Relaxed crystal structures

CsSbClF3 (I-42m), relaxed in r2SCAN+rVV10:
{"group": "I-42m", "cell": {"a": 9.769, "c": 11.46}, "sites": [["Cs", "4d", 0, 0.5, 0.25], ["Cs", "4e", 0, 0, 0.1938], ["Sb", "8i", 0.2085, 0.2085, 0.4604], ["Cl", "8f", 0.2923, 0, 0], ["F", "8i", 0.2235, 0.2235, 0.8115], ["F", "16j", 0.0269, 0.2219, 0.3823]]}

SbC2F3 (Pm), relaxed in r2SCAN+rVV10:
{"group": "Pm", "cell": {"a": 4.256, "b": 15.717, "c": 4.259, "beta": 120.15}, "sites": [["C", "1a", 0.3333, 0, 0], ["C", "1a", -0.0005, 0, 0.3337], ["C", "1a", 0.3331, 0, 0.3338], ["C", "1a", 0.6655, 0, -0.0003], ["C", "1a", -0.0008, 0, 0.6659], ["C", "1a", 0.6654, 0, 0.6661], ["Sb", "1b", 0.0905, 0.5, 0.2734], ["F", "1b", 0.6199, 0.5, 0.3992], ["F", "2c", 0.2655, 0.4176, 0.6719], ["Sb", "2c", 0.1595, 0.2591, 0.8119], ["F", "2c", 0.6286, 0.2661, 0.3948], ["F", "2c", -0.0099, 0.3428, 0.0287], ["F", "2c", -0.0193, 0.178, 0.0228]]}

Sb2C6AsF9 (Pm), relaxed in r2SCAN+rVV10:
{"group": "Pm", "cell": {"a": 4.263, "b": 15.803, "c": 4.258, "beta": 120.25}, "sites": [["C", "1a", 0.3333, 0, 0], ["C", "1a", -0.0004, 0, 0.3335], ["C", "1a", 0.333, 0, 0.3336], ["C", "1a", 0.6656, 0, -0.0003], ["C", "1a", -0.0008, 0, 0.666], ["C", "1a", 0.6656, 0, 0.6662], ["As", "1b", 0.1738, 0.5, 0.3257], ["F", "1b", 0.6175, 0.5, 0.3986], ["F", "2c", 0.287, 0.4217, 0.6576], ["Sb", "2c", 0.1613, 0.2562, 0.8091], ["F", "2c", 0.627, 0.2607, 0.3858], ["F", "2c", -0.0013, 0.3433, 0.0096], ["F", "2c", -0.0201, 0.177, 0.021]]}

Sb2C6AsF9 (Pm), relaxed in r2SCAN:
{"group": "Pm", "cell": {"a": 4.272, "b": 16.601, "c": 4.264, "beta": 120.24}, "sites": [["C", "1a", 0.3333, 0, 0], ["C", "1a", -0.0003, 0, 0.3334], ["C", "1a", 0.3331, 0, 0.3335], ["C", "1a", 0.6661, 0, -0.0002], ["C", "1a", -0.0005, 0, 0.6663], ["C", "1a", 0.6661, 0, 0.6664], ["As", "1b", 0.1553, 0.5, 0.3376], ["F", "1b", 0.5978, 0.5, 0.4107], ["F", "2c", 0.264, 0.4251, 0.6644], ["Sb", "2c", 0.1503, 0.2605, 0.8193], ["F", "2c", 0.6186, 0.2634, 0.3969], ["F", "2c", -0.0136, 0.342, 0.0235], ["F", "2c", -0.0212, 0.1814, 0.0241]]}

Sb2C6PF9 (Pm), relaxed in r2SCAN+rVV10:
{"group": "Pm", "cell": {"a": 4.264, "b": 16.151, "c": 4.255, "beta": 120.28}, "sites": [["C", "1a", 0.3333, 0, 0], ["C", "1a", -0.0004, 0, 0.3335], ["C", "1a", 0.3329, 0, 0.3336], ["C", "1a", 0.6656, 0, -0.0003], ["C", "1a", -0.0009, 0, 0.666], ["C", "1a", 0.6657, 0, 0.6662], ["P", "1b", 0.2139, 0.5, 0.373], ["F", "1b", 0.6049, 0.5, 0.4168], ["F", "2c", 0.2928, 0.4273, 0.6553], ["Sb", "2c", 0.1633, 0.2512, 0.8134], ["F", "2c", 0.6243, 0.2537, 0.3831], ["F", "2c", -0.0008, 0.3373, 0.0045], ["F", "2c", -0.0197, 0.1733, 0.0205]]}

Sb2C6AsF9 (P1), relaxed in r2SCAN+rVV10:
{"group": "P1", "cell": {"a": 4.253, "b": 15.817, "c": 4.258, "alpha": 90.56, "beta": 119.95, "gamma": 89.4}, "sites": [["C", "1a", 0.3337, 0, 0], ["C", "1a", 0, -0.0001, 0.3335], ["C", "1a", 0.3337, 0, 0.3337], ["C", "1a", 0.6664, -0.0001, -0.0001], ["C", "1a", 0, 0, 0.6662], ["C", "1a", 0.6661, -0.0001, 0.6662], ["F", "1a", -0.0264, 0.177, 0.0278], ["Sb", "1a", 0.1502, 0.2567, 0.8147], ["F", "1a", 0.6223, 0.2638, 0.4006], ["F", "1a", -0.0175, 0.3409, 0.0336], ["F", "1a", 0.2602, 0.4137, 0.6776], ["Sb", "1a", 0.0873, 0.4961, 0.2873], ["F", "1a", 0.6168, 0.4931, 0.4085], ["F", "1a", 0.2573, 0.5786, 0.6786], ["F", "1a", -0.0081, 0.6641, 0.0457], ["As", "1a", 0.0967, 0.7395, 0.8152], ["F", "1a", 0.6524, 0.7362, 0.4449], ["F", "1a", -0.0104, 0.8212, 0.0206]]}

Sb2C6AsF9 (P1), relaxed in r2SCAN+rVV10:
{"group": "P1", "cell": {"a": 4.259, "b": 30.618, "c": 4.262, "alpha": 91.34, "beta": 120.03, "gamma": 87.83}, "sites": [["C", "1a", 0.3333, 0, 0], ["C", "1a", -0.0001, 0, 0.3334], ["C", "1a", 0.3333, 0, 0.3334], ["C", "1a", 0.6664, 0, -0.0001], ["C", "1a", -0.0002, 0, 0.6665], ["C", "1a", 0.6664, 0, 0.6665], ["F", "1a", -0.0422, 0.0922, 0.0335], ["As", "1a", 0.0552, 0.1337, 0.8292], ["F", "1a", 0.6108, 0.1356, 0.4584], ["F", "1a", -0.0588, 0.1733, 0.0601], ["F", "1a", 0.1999, 0.2164, 0.6998], ["Sb", "1a", 0.0201, 0.2596, 0.3178], ["F", "1a", 0.5477, 0.2611, 0.4392], ["F", "1a", 0.1822, 0.3013, 0.7185], ["F", "1a", -0.0907, 0.3414, 0.0899], ["Sb", "1a", 0.0721, 0.3834, 0.8655], ["F", "1a", 0.5446, 0.3835, 0.4634], ["F", "1a", -0.1115, 0.4253, 0.0939], ["F", "1a", 0.1395, 0.4651, 0.7261], ["Sb", "1a", -0.044, 0.5071, 0.3283], ["F", "1a", 0.4834, 0.507, 0.4535], ["F", "1a", 0.1188, 0.5491, 0.7296], ["F", "1a", -0.1541, 0.5892, 0.0987], ["Sb", "1a", 0.0079, 0.6309, 0.874], ["F", "1a", 0.4804, 0.6294, 0.4674], ["F", "1a", -0.1719, 0.6741, 0.0907], ["F", "1a", 0.0869, 0.7172, 0.7243], ["As", "1a", -0.0272, 0.7568, 0.3925], ["F", "1a", 0.4172, 0.7549, 0.4654], ["F", "1a", 0.0703, 0.7983, 0.7081], ["C", "1a", 0.3627, 0.8905, 0.6635], ["C", "1a", 0.0292, 0.8905, -0.0031], ["C", "1a", 0.3626, 0.8906, -0.0032], ["C", "1a", 0.6957, 0.8905, 0.6635], ["C", "1a", 0.0292, 0.8905, 0.33], ["C", "1a", 0.6957, 0.8905, 0.3301]]}
